Relaxed structures from a DFT study of tBuCOOH adsorbed on TiN(111), with a full layer of O in the places of the next N

They can include metastable forms and reference structures, such as a clean host or a free molecule. Learned potentials proposed many of the starting structures, and made any amorphous part.

A slab (C5H10N36O26Ti48), relaxed in r2SCAN+rVV10 with the first 48 atoms held:
125
Lattice="10.3475 0 0 -5.1737 8.9612 0 0 0 30" pbc="T T F"
O 1.725 0 5
O 6.898 0 5
O -0.862 1.494 5
O 4.311 1.494 5
O 1.725 2.987 5
O 6.898 2.987 5
O -0.862 4.481 5
O 4.311 4.481 5
O -3.449 5.974 5
O 1.725 5.974 5
O -0.862 7.468 5
O 4.311 7.468 5
Ti 3.449 0 5.95
Ti 8.623 0 5.95
Ti 0.862 1.494 5.95
Ti 6.036 1.494 5.95
Ti -1.725 2.987 5.95
Ti 3.449 2.987 5.95
Ti 0.862 4.481 5.95
Ti 6.036 4.481 5.95
Ti -1.725 5.974 5.95
Ti 3.449 5.974 5.95
Ti -4.311 7.468 5.95
Ti 0.862 7.468 5.95
N 0 0 7.17
N 5.174 0 7.17
N 2.587 1.494 7.17
N 7.761 1.494 7.17
N 0 2.987 7.17
N 5.174 2.987 7.17
N -2.587 4.481 7.17
N 2.587 4.481 7.17
N 0 5.974 7.17
N 5.174 5.974 7.17
N -2.587 7.468 7.17
N 2.587 7.468 7.17
Ti 1.725 0 8.389
Ti 6.898 0 8.389
Ti -0.862 1.494 8.389
Ti 4.311 1.494 8.389
Ti 1.725 2.987 8.389
Ti 6.898 2.987 8.389
Ti -0.862 4.481 8.389
Ti 4.311 4.481 8.389
Ti -3.449 5.974 8.389
Ti 1.725 5.974 8.389
Ti -0.862 7.468 8.389
Ti 4.311 7.468 8.389
N 8.629 -0.001 9.616
N 0.862 1.485 9.616
N 6.036 1.496 9.618
N 3.456 3.003 9.598
N 8.63 2.973 9.599
N 0.86 4.481 9.617
N 6.036 4.489 9.613
N -1.726 5.98 9.614
N 3.455 5.98 9.615
N -4.304 7.469 9.607
N 0.847 7.469 9.6
N -1.729 8.958 9.615
Ti 2.607 1.532 10.769
Ti 7.779 1.483 10.841
Ti -0.005 2.961 10.828
Ti 5.165 3.018 10.827
Ti -2.564 4.447 10.772
Ti 2.609 4.497 10.834
Ti -0.009 5.99 10.843
Ti 2.544 7.469 10.784
Ti -0.012 8.949 10.834
Ti 5.194 6.026 10.877
Ti -2.621 7.47 10.892
Ti 5.196 8.915 10.875
N 1.754 0.061 12.009
N 4.316 4.472 12.048
N -3.417 5.918 12.007
N 4.255 7.473 12.014
N -0.857 1.505 12.053
N 4.309 1.502 12.059
N 1.737 2.995 12.056
N 6.911 2.979 12.058
N -0.865 4.475 12.066
N 1.718 5.981 12.067
N -0.881 7.47 12.061
N 1.721 8.957 12.071
Ti 8.696 0.013 13.197
Ti 0.885 1.453 13.223
Ti 6.062 4.52 13.205
Ti -1.779 6 13.246
Ti 3.5 5.971 13.174
Ti -1.777 8.952 13.241
Ti 0.772 7.481 13.27
Ti 6.051 1.494 13.36
Ti -1.715 3.02 13.361
Ti 3.448 2.977 13.36
Ti 0.866 4.504 13.351
O 5.174 0.019 14.233
O 2.584 1.502 14.243
O 7.76 1.498 14.225
O 0.004 2.998 14.22
O 5.17 2.976 14.223
O 2.588 4.474 14.232
O 7.751 4.477 14.244
O 0 5.963 14.235
O 5.19 5.965 14.321
O 0.021 0.02 14.351
O -2.634 7.478 14.364
O 2.592 7.466 14.359
Ti 5.98 7.449 15.008
H 2.764 7.448 15.317
O 4.316 7.431 16.487
H 3.981 4.498 16.901
O -3.953 6.952 16.888
C 5.15 6.849 17.227
H 5.682 4.248 17.328
C 4.705 4.537 17.718
H 2.616 6.265 18.097
C 4.751 5.943 18.359
H 4.405 3.814 18.479
C 3.369 6.325 18.883
H 6.785 5.711 19.09
H 3.364 7.34 19.285
C 5.8 5.98 19.47
H 3.085 5.639 19.682
H 5.865 6.973 19.919
H 5.522 5.271 20.251

A slab (C5H10N36O26Ti48), relaxed in r2SCAN+rVV10 with the first 48 atoms held:
125
Lattice="10.3475 0 0 -5.1737 8.9612 0 0 0 30" pbc="T T F"
O 1.725 0 5
O 6.898 0 5
O -0.862 1.494 5
O 4.311 1.494 5
O 1.725 2.987 5
O 6.898 2.987 5
O -0.862 4.481 5
O 4.311 4.481 5
O -3.449 5.974 5
O 1.725 5.974 5
O -0.862 7.468 5
O 4.311 7.468 5
Ti 3.449 0 5.95
Ti 8.623 0 5.95
Ti 0.862 1.494 5.95
Ti 6.036 1.494 5.95
Ti -1.725 2.987 5.95
Ti 3.449 2.987 5.95
Ti 0.862 4.481 5.95
Ti 6.036 4.481 5.95
Ti -1.725 5.974 5.95
Ti 3.449 5.974 5.95
Ti -4.311 7.468 5.95
Ti 0.862 7.468 5.95
N 0 0 7.17
N 5.174 0 7.17
N 2.587 1.494 7.17
N 7.761 1.494 7.17
N 0 2.987 7.17
N 5.174 2.987 7.17
N -2.587 4.481 7.17
N 2.587 4.481 7.17
N 0 5.974 7.17
N 5.174 5.974 7.17
N -2.587 7.468 7.17
N 2.587 7.468 7.17
Ti 1.725 0 8.389
Ti 6.898 0 8.389
Ti -0.862 1.494 8.389
Ti 4.311 1.494 8.389
Ti 1.725 2.987 8.389
Ti 6.898 2.987 8.389
Ti -0.862 4.481 8.389
Ti 4.311 4.481 8.389
Ti -3.449 5.974 8.389
Ti 1.725 5.974 8.389
Ti -0.862 7.468 8.389
Ti 4.311 7.468 8.389
N 0.862 1.485 9.616
N 6.035 1.497 9.618
N 3.457 3.004 9.598
N 8.629 2.974 9.599
N 0.861 4.481 9.617
N 6.036 4.489 9.614
N -1.726 5.98 9.614
N 3.455 5.979 9.616
N -4.305 7.469 9.607
N 0.848 7.469 9.6
N -1.728 8.958 9.615
N 3.456 8.96 9.616
Ti 2.608 1.532 10.769
Ti 7.78 1.483 10.838
Ti -0.006 2.962 10.825
Ti 5.166 3.02 10.83
Ti -2.565 4.447 10.771
Ti 2.609 4.497 10.838
Ti -0.01 5.99 10.84
Ti 2.544 7.47 10.785
Ti -0.01 8.949 10.834
Ti 5.193 6.026 10.88
Ti -2.621 7.471 10.891
Ti 5.197 8.915 10.874
N 1.754 0.061 12.009
N -0.858 1.506 12.05
N 6.93 5.917 12.008
N 4.257 7.471 12.017
N 4.308 1.503 12.06
N 1.738 2.996 12.055
N 6.911 2.98 12.059
N -0.864 4.475 12.064
N 4.317 4.473 12.053
N 1.721 5.982 12.069
N -0.881 7.47 12.059
N 1.72 8.958 12.069
Ti 8.687 0.013 13.187
Ti 0.89 1.463 13.212
Ti 6.058 4.528 13.216
Ti -1.779 5.999 13.243
Ti 3.511 5.971 13.189
Ti -1.778 8.951 13.24
Ti 0.772 7.479 13.267
Ti 6.051 1.492 13.359
Ti -1.718 3.021 13.359
Ti 3.452 2.979 13.364
Ti 0.866 4.504 13.352
O 5.174 0.018 14.232
O 2.583 1.502 14.241
O 7.761 1.498 14.226
O 0.001 2.998 14.219
O 5.173 2.973 14.222
O 2.583 4.473 14.229
O 7.754 4.478 14.244
O -0.002 5.963 14.234
O 0.019 0.022 14.345
O 5.193 5.96 14.35
O -2.636 7.469 14.356
O 2.588 7.471 14.359
Ti 5.979 7.478 15.005
H 2.739 7.473 15.319
O 4.311 7.484 16.505
O -3.908 7.597 16.932
C 5.217 7.626 17.36
H -0.361 1.067 18.503
H 2.861 8.384 18.555
C 4.955 7.871 18.823
H 1.274 0.501 18.884
H 3.142 6.675 18.9
C 0.216 0.36 19.103
C 3.472 7.689 19.131
H 5.536 5.865 19.447
H -3.477 7.028 19.423
C 5.812 6.902 19.647
H 0.042 0.585 20.157
H 3.298 7.875 20.192
H 5.653 7.097 20.709

A slab (C5H10N36O26Ti48), relaxed in rev-vdW-DF2 with the first 48 atoms held:
125
Lattice="10.362 0 0 -5.181 8.9737 0 0 0 30.042" pbc="T T F"
O 1.727 0 5.007
O 6.908 0 5.007
O -0.863 1.496 5.007
O 4.317 1.496 5.007
O 1.727 2.991 5.007
O 6.908 2.991 5.007
O -0.863 4.487 5.007
O 4.317 4.487 5.007
O -3.454 5.982 5.007
O 1.727 5.982 5.007
O -0.863 7.479 5.007
O 4.317 7.479 5.007
Ti 3.454 0 5.958
Ti 8.635 0 5.958
Ti 0.863 1.496 5.958
Ti 6.045 1.496 5.958
Ti -1.727 2.991 5.958
Ti 3.454 2.991 5.958
Ti 0.863 4.487 5.958
Ti 6.045 4.487 5.958
Ti -1.727 5.982 5.958
Ti 3.454 5.982 5.958
Ti -4.317 7.479 5.958
Ti 0.863 7.479 5.958
N 0 0 7.18
N 5.181 0 7.18
N 2.591 1.496 7.18
N 7.772 1.496 7.18
N 0 2.991 7.18
N 5.181 2.991 7.18
N -2.591 4.487 7.18
N 2.591 4.487 7.18
N 0 5.982 7.18
N 5.181 5.982 7.18
N -2.591 7.479 7.18
N 2.591 7.479 7.18
Ti 1.727 0 8.401
Ti 6.908 0 8.401
Ti -0.863 1.496 8.401
Ti 4.317 1.496 8.401
Ti 1.727 2.991 8.401
Ti 6.908 2.991 8.401
Ti -0.863 4.487 8.401
Ti 4.317 4.487 8.401
Ti -3.454 5.982 8.401
Ti 1.727 5.982 8.401
Ti -0.863 7.479 8.401
Ti 4.317 7.479 8.401
N 8.641 0.001 9.627
N 0.862 1.49 9.628
N 6.046 1.5 9.629
N -1.72 2.982 9.609
N 3.462 3.005 9.608
N 0.866 4.489 9.63
N 6.043 4.494 9.629
N -1.73 5.988 9.627
N 3.461 5.985 9.629
N -4.318 7.478 9.62
N 0.852 7.479 9.607
N -1.732 8.97 9.627
Ti 2.61 1.532 10.798
Ti 7.791 1.5 10.846
Ti -0.01 2.979 10.841
Ti 5.17 3.012 10.847
Ti -2.571 4.456 10.805
Ti 2.614 4.489 10.845
Ti -0.006 6.003 10.843
Ti 2.553 7.479 10.802
Ti -0.006 8.958 10.834
Ti 5.207 6.026 10.897
Ti -2.637 7.48 10.885
Ti -5.154 8.936 10.886
N 1.747 0.032 12.04
N -3.434 5.956 12.05
N 4.275 7.48 12.041
N -0.867 1.504 12.07
N 4.32 1.511 12.065
N 1.74 2.997 12.07
N 6.918 2.991 12.076
N -0.86 4.477 12.073
N 4.317 4.486 12.079
N 1.721 5.989 12.073
N -0.853 7.479 12.063
N 1.718 8.971 12.072
Ti 3.432 0.029 13.193
Ti 0.894 1.476 13.219
Ti 6.072 4.519 13.232
Ti -1.75 5.97 13.212
Ti 3.469 6.019 13.231
Ti 3.47 8.947 13.22
Ti 6.057 1.503 13.347
Ti 0.865 4.503 13.344
Ti -1.718 3.002 13.39
Ti 3.458 3.002 13.389
Ti 0.879 7.492 13.378
O 2.595 1.494 14.271
O 7.768 1.504 14.256
O 0 2.996 14.258
O 5.174 2.977 14.261
O -2.584 4.487 14.271
O 2.582 4.474 14.263
O 0.007 5.99 14.258
O 2.588 7.481 14.267
O 0 8.97 14.256
O 10.345 0.024 14.379
O 5.163 5.963 14.429
O -2.51 7.482 14.43
Ti -4.312 7.488 14.825
H -1.847 7.857 15.917
O -4.021 7.863 16.757
O -1.818 8.316 16.828
H 2.272 2.1 17.045
H 0.567 1.602 17.195
C -3.025 8.441 17.292
C 1.508 1.737 17.747
C 1.954 0.418 18.443
H 1.353 2.499 18.525
H 4.047 1.047 18.571
H 5.085 8.723 18.814
C 3.256 0.646 19.218
C -4.342 8.882 19.365
H -1.56 8.687 19.671
H -4.056 7.936 19.849
H 3.069 1.368 20.024
H 0.658 0.654 20.152

A slab (C5H10N36O26Ti48), relaxed in vdW-DF2 with the first 48 atoms held:
125
Lattice="10.6041 0 0 -5.3021 9.1834 0 0 0 30.744" pbc="T T F"
O 1.768 0 5.124
O 7.069 0 5.124
O -0.883 1.531 5.124
O 4.418 1.531 5.124
O 1.768 3.061 5.124
O 7.069 3.061 5.124
O -0.883 4.592 5.124
O 4.418 4.592 5.124
O -3.535 6.122 5.124
O 1.768 6.122 5.124
O -0.883 7.653 5.124
O 4.418 7.653 5.124
Ti 3.534 0 6.098
Ti 8.837 0 6.098
Ti 0.883 1.531 6.098
Ti 6.186 1.531 6.098
Ti -1.768 3.061 6.098
Ti 3.534 3.061 6.098
Ti 0.883 4.592 6.098
Ti 6.186 4.592 6.098
Ti -1.768 6.122 6.098
Ti 3.534 6.122 6.098
Ti -4.418 7.653 6.098
Ti 0.883 7.653 6.098
N 0 0 7.348
N 5.302 0 7.348
N 2.651 1.531 7.348
N 7.953 1.531 7.348
N 0 3.061 7.348
N 5.302 3.061 7.348
N -2.651 4.592 7.348
N 2.651 4.592 7.348
N 0 6.122 7.348
N 5.302 6.122 7.348
N -2.651 7.653 7.348
N 2.651 7.653 7.348
Ti 1.768 0 8.597
Ti 7.069 0 8.597
Ti -0.883 1.531 8.597
Ti 4.418 1.531 8.597
Ti 1.768 3.061 8.597
Ti 7.069 3.061 8.597
Ti -0.883 4.592 8.597
Ti 4.418 4.592 8.597
Ti -3.535 6.122 8.597
Ti 1.768 6.122 8.597
Ti -0.883 7.653 8.597
Ti 4.418 7.653 8.597
N -1.761 3.051 9.827
N 3.542 3.076 9.826
N 0.872 7.654 9.825
N 6.185 7.652 9.837
N 8.839 0.001 9.852
N 0.882 1.528 9.852
N 6.187 1.533 9.857
N 0.885 4.594 9.858
N 6.185 4.595 9.854
N -1.769 6.125 9.851
N 3.538 6.124 9.853
N -1.77 9.181 9.85
Ti 7.983 1.543 11.101
Ti 2.679 1.583 11.053
Ti -0.024 3.043 11.095
Ti 5.277 3.084 11.102
Ti 7.979 4.544 11.061
Ti 2.683 4.584 11.101
Ti -0.006 6.157 11.097
Ti -2.721 7.653 11.148
Ti 2.597 7.65 11.059
Ti -5.265 9.127 11.148
Ti -0.006 9.153 11.087
Ti 5.338 6.184 11.16
N 1.797 0.049 12.299
N 4.416 1.546 12.345
N 1.783 3.064 12.349
N -3.506 6.078 12.311
N -0.876 7.653 12.343
N 4.359 7.653 12.304
N -0.887 1.538 12.352
N 7.082 3.062 12.355
N -0.887 4.579 12.355
N 4.418 4.59 12.361
N 1.761 6.133 12.354
N 1.757 9.174 12.354
Ti 3.503 0.016 13.486
Ti 0.909 1.499 13.509
Ti 6.207 4.636 13.529
Ti -1.8 6.124 13.509
Ti 3.568 6.159 13.531
Ti 3.568 9.154 13.515
Ti 6.199 1.536 13.622
Ti 0.887 4.61 13.619
Ti -1.759 3.076 13.793
Ti 3.536 3.065 13.788
Ti 0.907 7.667 13.779
O 2.658 1.535 14.589
O 7.955 1.55 14.569
O 5.284 3.045 14.575
O -0.011 3.067 14.575
O -2.641 4.587 14.589
O 2.647 4.569 14.578
O 0.013 6.141 14.571
O 2.644 7.656 14.587
O 0.005 9.169 14.572
O 5.302 6.13 14.748
O -2.616 7.659 14.738
O 5.305 9.177 14.689
Ti -4.412 7.664 15.229
H -1.862 8.125 16.392
O -4.086 8.12 17.19
O -1.88 8.639 17.249
H 0.71 1.807 17.423
H 2.429 2.228 17.368
C -3.114 8.758 17.699
C 1.613 1.924 18.025
C 1.965 0.6 18.797
H 1.441 2.711 18.762
H 4.078 1.151 19.035
H 10.464 0.057 19.104
C 3.243 0.809 19.645
C 0.771 0.177 19.688
H -1.764 9.069 20.149
H -4.325 8.42 20.204
H 0.6 0.949 20.441
H 3.039 1.563 20.408

A slab (C5H10N36O26Ti48), relaxed in rev-vdW-DF2 with the first 48 atoms held:
125
Lattice="10.362 0 0 -5.181 8.9737 0 0 0 30.042" pbc="T T F"
O 1.727 0 5.007
O 6.908 0 5.007
O -0.863 1.496 5.007
O 4.317 1.496 5.007
O 1.727 2.991 5.007
O 6.908 2.991 5.007
O -0.863 4.487 5.007
O 4.317 4.487 5.007
O -3.454 5.982 5.007
O 1.727 5.982 5.007
O -0.863 7.479 5.007
O 4.317 7.479 5.007
Ti 3.454 0 5.958
Ti 8.635 0 5.958
Ti 0.863 1.496 5.958
Ti 6.045 1.496 5.958
Ti -1.727 2.991 5.958
Ti 3.454 2.991 5.958
Ti 0.863 4.487 5.958
Ti 6.045 4.487 5.958
Ti -1.727 5.982 5.958
Ti 3.454 5.982 5.958
Ti -4.317 7.479 5.958
Ti 0.863 7.479 5.958
N 0 0 7.18
N 5.181 0 7.18
N 2.591 1.496 7.18
N 7.772 1.496 7.18
N 0 2.991 7.18
N 5.181 2.991 7.18
N -2.591 4.487 7.18
N 2.591 4.487 7.18
N 0 5.982 7.18
N 5.181 5.982 7.18
N -2.591 7.479 7.18
N 2.591 7.479 7.18
Ti 1.727 0 8.401
Ti 6.908 0 8.401
Ti -0.863 1.496 8.401
Ti 4.317 1.496 8.401
Ti 1.727 2.991 8.401
Ti 6.908 2.991 8.401
Ti -0.863 4.487 8.401
Ti 4.317 4.487 8.401
Ti -3.454 5.982 8.401
Ti 1.727 5.982 8.401
Ti -0.863 7.479 8.401
Ti 4.317 7.479 8.401
N 0.863 1.488 9.629
N 6.044 1.498 9.631
N -1.72 2.977 9.612
N 3.461 3.008 9.61
N 0.862 4.487 9.63
N 6.045 4.495 9.626
N -1.728 5.988 9.627
N 3.46 5.988 9.627
N -4.311 7.48 9.62
N 0.849 7.48 9.612
N -1.731 8.971 9.628
N 3.46 8.973 9.629
Ti 2.611 1.534 10.788
Ti -0.005 2.968 10.843
Ti 5.173 3.019 10.842
Ti -2.568 4.454 10.789
Ti 2.61 4.502 10.848
Ti 2.549 7.48 10.802
Ti -0.009 8.963 10.849
Ti 7.788 1.487 10.855
Ti -0.006 5.997 10.856
Ti 5.201 6.031 10.887
Ti -2.624 7.481 10.901
Ti 5.202 8.931 10.886
N 1.755 0.056 12.028
N -3.424 5.931 12.025
N 4.268 7.483 12.031
N -0.858 1.507 12.068
N 4.315 1.503 12.075
N 1.739 2.999 12.071
N 6.92 2.984 12.073
N -0.866 4.482 12.08
N 4.322 4.478 12.063
N 1.722 5.989 12.082
N -0.881 7.48 12.075
N 1.725 8.97 12.086
Ti 8.703 0.011 13.214
Ti 0.888 1.457 13.24
Ti 6.073 4.524 13.222
Ti 3.502 5.98 13.192
Ti -1.78 6.004 13.262
Ti 0.775 7.49 13.29
Ti -1.778 8.968 13.258
Ti 6.059 1.495 13.373
Ti -1.717 3.019 13.378
Ti 3.455 2.985 13.378
Ti 0.867 4.51 13.365
O 0.004 3.001 14.248
O 5.18 0.015 14.26
O 2.588 1.503 14.268
O 7.772 1.498 14.253
O 5.178 2.982 14.251
O 2.593 4.483 14.259
O 7.762 4.484 14.268
O -0.002 5.974 14.261
O 5.196 5.974 14.347
O 0.019 0.02 14.375
O -2.637 7.487 14.386
O 2.596 7.476 14.384
Ti 5.989 7.46 15.041
H 2.779 7.458 15.352
O 4.298 7.446 16.531
O -3.97 6.99 16.943
H 3.85 4.571 17.115
C 5.143 6.897 17.297
H 5.571 4.265 17.476
C 4.619 4.614 17.901
H 2.613 6.463 18.288
C 4.752 6.046 18.482
H 4.326 3.929 18.711
C 3.405 6.51 19.048
H 6.812 5.752 19.151
H 3.463 7.542 19.422
C 5.847 6.081 19.555
H 3.118 5.856 19.884
H 5.971 7.095 19.963
H 5.567 5.412 20.382

A slab (C5H10N36O26Ti48), relaxed in vdW-DF2 with the first 48 atoms held:
125
Lattice="10.6041 0 0 -5.3021 9.1834 0 0 0 30.744" pbc="T T F"
O 1.768 0 5.124
O 7.069 0 5.124
O -0.883 1.531 5.124
O 4.418 1.531 5.124
O 1.768 3.061 5.124
O 7.069 3.061 5.124
O -0.883 4.592 5.124
O 4.418 4.592 5.124
O -3.535 6.122 5.124
O 1.768 6.122 5.124
O -0.883 7.653 5.124
O 4.418 7.653 5.124
Ti 3.534 0 6.098
Ti 8.837 0 6.098
Ti 0.883 1.531 6.098
Ti 6.186 1.531 6.098
Ti -1.768 3.061 6.098
Ti 3.534 3.061 6.098
Ti 0.883 4.592 6.098
Ti 6.186 4.592 6.098
Ti -1.768 6.122 6.098
Ti 3.534 6.122 6.098
Ti -4.418 7.653 6.098
Ti 0.883 7.653 6.098
N 0 0 7.348
N 5.302 0 7.348
N 2.651 1.531 7.348
N 7.953 1.531 7.348
N 0 3.061 7.348
N 5.302 3.061 7.348
N -2.651 4.592 7.348
N 2.651 4.592 7.348
N 0 6.122 7.348
N 5.302 6.122 7.348
N -2.651 7.653 7.348
N 2.651 7.653 7.348
Ti 1.768 0 8.597
Ti 7.069 0 8.597
Ti -0.883 1.531 8.597
Ti 4.418 1.531 8.597
Ti 1.768 3.061 8.597
Ti 7.069 3.061 8.597
Ti -0.883 4.592 8.597
Ti 4.418 4.592 8.597
Ti -3.535 6.122 8.597
Ti 1.768 6.122 8.597
Ti -0.883 7.653 8.597
Ti 4.418 7.653 8.597
N -1.76 3.048 9.834
N 3.542 3.078 9.833
N -4.41 7.654 9.841
N 0.868 7.654 9.835
N 0.883 1.524 9.853
N 6.184 1.534 9.857
N 0.881 4.59 9.857
N 6.186 4.598 9.852
N -1.768 6.125 9.85
N 3.539 6.128 9.854
N -1.77 9.182 9.852
N 3.539 9.181 9.854
Ti 2.676 1.579 11.036
Ti -2.626 4.549 11.037
Ti 7.974 1.524 11.109
Ti -0.013 3.026 11.095
Ti 5.286 3.1 11.097
Ti 2.676 4.602 11.106
Ti -0.009 6.138 11.105
Ti 2.597 7.654 11.051
Ti 5.331 9.122 11.149
Ti -0.011 9.171 11.1
Ti 5.329 6.189 11.151
Ti -2.694 7.656 11.173
N 1.802 0.07 12.293
N -0.879 1.538 12.346
N 1.782 3.067 12.347
N 4.424 4.587 12.346
N 7.106 6.055 12.292
N 4.351 7.656 12.303
N 4.412 1.544 12.352
N 7.083 3.056 12.35
N -0.889 4.58 12.358
N 1.763 6.131 12.363
N -0.902 7.655 12.355
N 1.762 9.177 12.365
Ti 8.916 0.009 13.51
Ti 0.906 1.481 13.533
Ti 6.207 4.648 13.529
Ti 3.605 6.121 13.504
Ti -1.829 6.157 13.568
Ti 0.773 7.665 13.616
Ti -1.828 9.163 13.562
Ti 6.205 1.524 13.679
Ti -1.758 3.104 13.75
Ti 0.89 4.621 13.673
Ti 3.535 3.039 13.754
O 5.304 0.02 14.567
O 2.648 1.542 14.583
O 7.957 1.547 14.56
O 5.293 3.047 14.557
O -0.005 3.073 14.555
O 2.652 4.574 14.563
O 7.947 4.585 14.584
O 0 6.109 14.568
O 0.031 0.002 14.69
O 5.332 6.126 14.685
O -2.719 7.656 14.705
O 2.646 7.654 14.698
Ti 6.132 7.652 15.392
H 2.781 7.649 15.666
O 4.372 7.641 16.946
O -4.072 7.589 17.369
C 5.29 7.572 17.811
H 2.996 6.695 19.117
H 5.147 5.255 19.271
C 5.043 7.452 19.312
H 3.093 8.451 19.273
H 6.706 6.038 19.581
C 3.528 7.509 19.611
H 0.092 0.404 19.696
C 5.636 6.09 19.78
H -3.752 8.59 19.822
C -4.822 8.621 20.025
H 3.368 7.423 20.688
H 5.472 5.978 20.854
H 5.626 8.54 21.103
